Relaxed structures from a DFT study of the aqueous equilibrium [Fe(NH2OH)2(H2O)4]³⁺ + NH2OH ⇌ [Fe(NH2OH)3(H2O)3]³⁺ + H2O; ligand, in any protonation state: hydroxylamine

They can include metastable forms and fragments. Learned potentials proposed many of the starting structures.

A dissolved species (1 Fe, 15 H, 3 N and 6 O atoms, charge +3, sextet), relaxed in B3LYP-D4 in a continuum of water:
25
pbc="F F F"
Fe -0.228 0.387 0.064
N -2.2 -1.081 -1.446
O -2.006 0.025 -0.634
H -2.416 -0.787 -2.412
H -1.344 -1.672 -1.461
N 1.704 1.699 -1.699
O 0.378 1.348 -1.514
H 2.157 1.063 -2.376
H 2.226 1.648 -0.802
N 0.729 -2.398 0.35
O 0.458 -1.366 -0.534
H 0.286 -2.214 1.271
H 0.367 -3.289 -0.022
O -0.929 2.143 0.993
O -0.638 -0.554 1.955
O 1.674 0.864 0.97
H -2.989 -1.648 -1.096
H 1.767 2.66 -2.068
H 1.748 -2.497 0.489
H -1.248 2.848 0.403
H -1.599 2.043 1.691
H -0.225 -0.172 2.748
H -1.578 -0.685 2.169
H 2.246 0.131 1.258
H 1.659 1.504 1.703

A dissolved species (1 Fe, 15 H, 3 N and 6 O atoms, charge +3, sextet), relaxed in B3LYP-D4 in a continuum of water:
25
pbc="F F F"
Fe 0.37 -0.175 -0.545
N -1.296 2.122 0.031
O 0.02 1.692 -0.012
H -1.464 2.673 0.888
H -1.511 2.718 -0.785
N -1.848 -1.437 0.837
O -1.522 -0.669 -0.269
H -2.077 -2.403 0.552
H -2.671 -1.039 1.317
N 1.095 0.314 2.22
O 0.849 -0.69 1.296
H 0.618 0.102 3.111
H 2.107 0.396 2.407
O 1.027 -2.109 -1.089
O -0.161 0.066 -2.578
O 2.29 0.506 -1.106
H -1.941 1.305 0.025
H -1.052 -1.466 1.505
H 0.748 1.227 1.862
H 1.202 -2.738 -0.368
H 0.485 -2.585 -1.741
H 0.245 0.812 -3.052
H -1.109 0.087 -2.794
H 2.56 1.383 -0.785
H 3.035 -0.093 -0.929

A dissolved species (1 Fe, 15 H, 3 N and 6 O atoms, charge +3, sextet), relaxed in B3LYP-D4 in a continuum of water:
25
pbc="F F F"
Fe 0.293 0.425 -0.012
N -0.71 -0.565 2.556
O -0.998 0.281 1.5
H -1.567 -0.754 3.098
H -0.329 -1.466 2.212
N -2.432 -0.329 -0.738
O -1.235 0.168 -1.22
H -3.221 0.231 -1.099
H -2.568 -1.31 -1.031
N 0.974 -0.126 -2.776
O 1.392 0.51 -1.621
H 1.24 0.433 -3.602
H 1.411 -1.058 -2.862
O 0.199 2.507 0.12
O 1.922 0.492 1.341
O 0.571 -1.691 0.248
H -0.012 -0.143 3.191
H -2.425 -0.284 0.304
H -0.059 -0.246 -2.769
H 0.858 3.012 -0.387
H 0.173 2.9 1.01
H 2.297 1.372 1.515
H 2.677 -0.101 1.187
H 0.062 -2.24 -0.372
H 1.486 -2.019 0.207

A dissolved species (1 Fe, 15 H, 3 N and 6 O atoms, charge +3, sextet), relaxed in B3LYP-D4 in a continuum of water:
25
pbc="F F F"
Fe -0.298 0.08 -0.102
N 0.725 1.413 2.287
O 0.944 1.197 0.937
H 1.619 1.625 2.756
H 0.304 0.574 2.729
N -0.027 0.508 -2.92
O -0.237 1.166 -1.721
H -0.072 1.183 -3.698
H 0.901 0.049 -2.94
N 2.409 -0.943 -0.085
O 1.142 -1.143 -0.608
H 3.099 -0.837 -0.846
H 2.69 -1.748 0.497
O -1.57 -1.269 -1.144
O -0.639 -1.008 1.734
O -1.98 1.173 0.578
H 0.087 2.213 2.431
H -0.744 -0.222 -3.076
H 2.421 -0.084 0.503
H -1.427 -2.22 -1.005
H -2.527 -1.119 -1.055
H -0.164 -1.855 1.789
H -1.553 -1.192 2.011
H -2.705 0.699 1.02
H -2.397 1.762 -0.074

A dissolved species (1 Fe, 15 H, 3 N and 6 O atoms, charge +3, sextet), relaxed in B3LYP-D4 in a continuum of water:
25
pbc="F F F"
Fe -0.367 -0.241 0.024
N 2.066 1.15 -0.926
O 0.96 1.22 -0.094
H 2.212 2.056 -1.398
H 2.915 0.929 -0.382
N -0.378 -0.092 2.951
O -1.032 0.254 1.782
H 0.058 0.739 3.382
H 0.365 -0.794 2.764
N -1.446 2.114 -1.252
O -1.698 0.786 -0.952
H -1.532 2.276 -2.268
H -0.484 2.374 -0.952
O -1.586 -1.957 -0.068
O 1.068 -1.512 1.018
O 0.519 -1.018 -1.778
H 1.934 0.414 -1.647
H -1.049 -0.491 3.627
H -2.122 2.727 -0.768
H -2.431 -1.917 0.411
H -1.786 -2.316 -0.95
H 2.016 -1.34 0.886
H 0.946 -2.472 0.917
H 0.886 -1.919 -1.752
H -0.036 -0.969 -2.575

A dissolved species (1 Fe, 15 H, 3 N and 6 O atoms, charge +3, sextet), relaxed in B3LYP-D4 in a continuum of water:
25
pbc="F F F"
Fe 0.04 -0.626 -0.153
N 1.76 1.678 -0.523
O 1.599 0.522 0.224
H 2.014 2.467 0.092
H 2.511 1.556 -1.221
N -0.12 0.591 2.469
O -0.872 -0.049 1.497
H 0.084 -0.051 3.252
H -0.638 1.403 2.842
N -1.933 1.43 -0.667
O -0.834 0.789 -1.217
H -2.807 1.089 -1.1
H -1.868 2.447 -0.827
O -1.533 -2.029 -0.331
O 1.156 -2.151 0.791
O 0.737 -1.369 -2.007
H 0.877 1.91 -1.023
H 0.781 0.922 2.068
H -1.979 1.252 0.357
H -2.303 -1.912 0.249
H -1.883 -2.185 -1.225
H 2.117 -2.157 0.645
H 0.851 -3.064 0.652
H 1.67 -1.64 -2.05
H 0.575 -0.822 -2.794

A dissolved species (1 Fe, 15 H, 3 N and 6 O atoms, charge +3, sextet), relaxed in B3LYP-D4 in a continuum of water:
25
pbc="F F F"
Fe -0.241 0.274 0.399
N -2.769 -0.947 -0.33
O -2.077 -0.314 0.687
H -2.733 -1.974 -0.215
H -2.357 -0.705 -1.254
N 2.686 0.177 0.416
O 1.598 0.859 -0.099
H 2.529 -0.847 0.379
H 2.857 0.44 1.4
N 0.324 0.364 -2.462
O -0.681 0.328 -1.514
H 1.227 0.592 -1.993
H 0.118 1.082 -3.174
O -0.721 2.244 0.91
O 0.545 -1.723 0.254
O 0.343 0.036 2.42
H 0.305 -2.346 0.961
H -1.605 2.559 0.653
H 0.084 0.749 3.028
H 0.413 -0.549 -2.937
H -3.76 -0.657 -0.318
H -0.091 2.931 0.635
H 0.128 -0.799 2.869
H 0.346 -2.177 -0.583
H 3.532 0.401 -0.131

A dissolved species (1 Fe, 15 H, 3 N and 6 O atoms, charge +3, sextet), relaxed in B3LYP-D4 in a continuum of water:
25
pbc="F F F"
Fe 0.138 -0.066 0.411
N -1.291 -0.478 -2.085
O -0.152 -0.824 -1.383
H -2.005 -1.222 -2.018
H -1.692 0.4 -1.698
N 1.377 -2.652 -0.125
O 1.272 -1.608 0.778
H 2.36 -2.779 -0.414
H 1.051 -3.532 0.305
N -0.707 2.692 -0.264
O -1.136 1.412 0.042
H -0.847 3.324 0.542
H 0.301 2.695 -0.511
O -1.572 -0.994 1.227
O 0.701 0.711 2.296
O 1.679 1.208 -0.329
H -1.064 -0.332 -3.081
H 0.8 -2.459 -0.971
H -1.245 3.067 -1.061
H -2.213 -0.417 1.677
H -1.4 -1.735 1.833
H 1.153 0.107 2.909
H -0.003 1.142 2.81
H 2.41 1.411 0.279
H 2.085 0.93 -1.168

A dissolved species (1 Fe, 15 H, 3 N and 6 O atoms, charge +3, doublet), relaxed in B3LYP-D4 in a continuum of water:
25
pbc="F F F"
Fe 0.484 -0.024 -0.156
N -1.743 -0.423 -1.751
O -0.953 0.583 -1.213
H -2.642 -0.02 -2.052
H -1.287 -0.861 -2.568
N -0.658 -1.613 1.784
O -0.501 -1.516 0.409
H -1.494 -2.181 1.99
H 0.163 -2.06 2.224
N -0.964 2.044 1.028
O -0.104 0.994 1.325
H -1.513 1.816 0.172
H -1.608 2.19 1.819
O 1.561 1.469 -0.882
O 1.088 -1.172 -1.661
O 1.982 -0.574 1.018
H 1.868 2.129 -0.236
H 1.726 -0.757 -2.266
H 2.517 0.152 1.384
H -0.441 2.92 0.863
H -0.776 -0.662 2.189
H 1.138 1.964 -1.605
H 2.608 -1.21 0.629
H 1.467 -2.031 -1.405
H -1.918 -1.158 -1.038

A dissolved species (1 Fe, 15 H, 3 N and 6 O atoms, charge +3, doublet), relaxed in B3LYP-D4 in a continuum of water:
25
pbc="F F F"
Fe 0.05 -0.487 -0.302
N -1.691 1.669 -0.629
O -0.446 1.192 -1.021
H -2.436 1.336 -1.262
H -1.903 1.346 0.337
N -0.525 -0.342 2.396
O -1.126 -0.261 1.148
H -0.407 -1.325 2.691
H -1.118 0.141 3.087
N 1.918 1.516 0.207
O 1.468 0.287 0.672
H 1.143 2.003 -0.292
H 2.225 2.091 1.006
O -1.411 -1.437 -1.242
O 0.667 -2.202 0.483
O 1.165 -0.758 -1.909
H -1.68 2.7 -0.65
H 0.41 0.111 2.365
H 2.713 1.402 -0.442
H -1.697 -1.054 -2.09
H -2.217 -1.583 -0.716
H 0.141 -2.981 0.233
H 1.597 -2.431 0.312
H 2.124 -0.828 -1.764
H 1.038 -0.105 -2.619

A dissolved species (1 Fe, 15 H, 3 N and 6 O atoms, charge +3, doublet), relaxed in B3LYP-D4 in a continuum of water:
25
pbc="F F F"
Fe 0.429 0.017 -0.137
N -1.789 -0.504 -1.7
O -1.036 0.546 -1.193
H -1.348 -0.911 -2.541
H -1.882 -1.251 -0.982
N -0.632 -1.677 1.772
O -0.457 -1.553 0.401
H 0.226 -2.027 2.229
H -0.873 -0.754 2.184
N -1 2.075 1.03
O -0.229 0.966 1.348
H -1.589 2.32 1.839
H -0.408 2.888 0.794
O 1.312 1.67 -0.789
O 1.117 -1.064 -1.652
O 1.963 -0.462 1.025
H 1.377 1.763 -1.755
H 1.691 -0.599 -2.285
H 2.452 0.285 1.413
H -1.606 1.86 0.213
H -1.398 -2.344 1.954
H 2.199 1.85 -0.433
H 2.627 -1.052 0.629
H 1.578 -1.887 -1.41
H -2.725 -0.156 -1.954

A dissolved species with 12 outer waters (1 Fe, 39 H, 3 N and 18 O atoms, charge +3, sextet), relaxed in B3LYP-D4 in a continuum of water:
61
pbc="F F F"
Fe -0.21 -0.333 -0.745
N -1.164 2.106 0.588
O -0.106 1.587 -0.159
H -0.826 2.338 1.557
H -1.563 2.944 0.111
N -1.693 -1.158 1.678
O -1.842 -0.622 0.404
H -1.795 -2.206 1.663
H -2.393 -0.75 2.314
N 1.822 0.134 1.294
O 0.917 -0.822 0.848
H 1.852 0.115 2.337
H 2.749 -0.061 0.867
O -0.044 -2.255 -1.45
O -1.504 0.068 -2.313
O 1.426 0.107 -1.965
H -1.904 1.387 0.671
H -0.741 -0.945 2.028
H 1.493 1.071 0.992
H 0.797 -2.746 -1.262
H -0.817 -2.89 -1.36
H -1.598 1.026 -2.607
H -2.396 -0.341 -2.233
H 1.516 1.073 -2.182
H 2.295 -0.217 -1.605
O -1.523 2.574 -3.121
H -1.917 3.149 -2.429
H -0.557 2.733 -3.024
O -3.641 -1.459 -1.433
H -4.585 -1.252 -1.359
H -3.225 -1.164 -0.589
O 1.138 2.745 -2.28
H 0.747 2.655 -1.384
H 1.814 3.462 -2.239
O 3.541 -0.965 -0.705
H 3.262 -1.911 -0.751
H 4.45 -0.932 -1.039
O 2.311 -3.426 -0.789
H 2.624 -4.248 -1.197
H 2.048 -3.651 0.136
O -1.525 -3.933 1.521
H -1.867 -4.522 2.211
H -0.543 -3.9 1.64
O 1.16 -3.404 1.673
H 1.627 -3.507 2.516
H 1.116 -2.43 1.5
O 1.249 0.202 4.033
H 0.726 -0.55 4.356
H 1.895 0.382 4.734
O -0.214 2.457 3.185
H 0.294 1.68 3.51
H 0.372 3.217 3.324
O 3.039 4.734 -2.311
H 2.757 5.569 -1.904
H 3.863 4.506 -1.851
O -2.142 -3.833 -1.173
H -2.836 -3.148 -1.279
H -2.056 -3.971 -0.203
O -2.368 4.168 -0.965
H -3.315 4.301 -0.796
H -1.989 5.061 -0.989
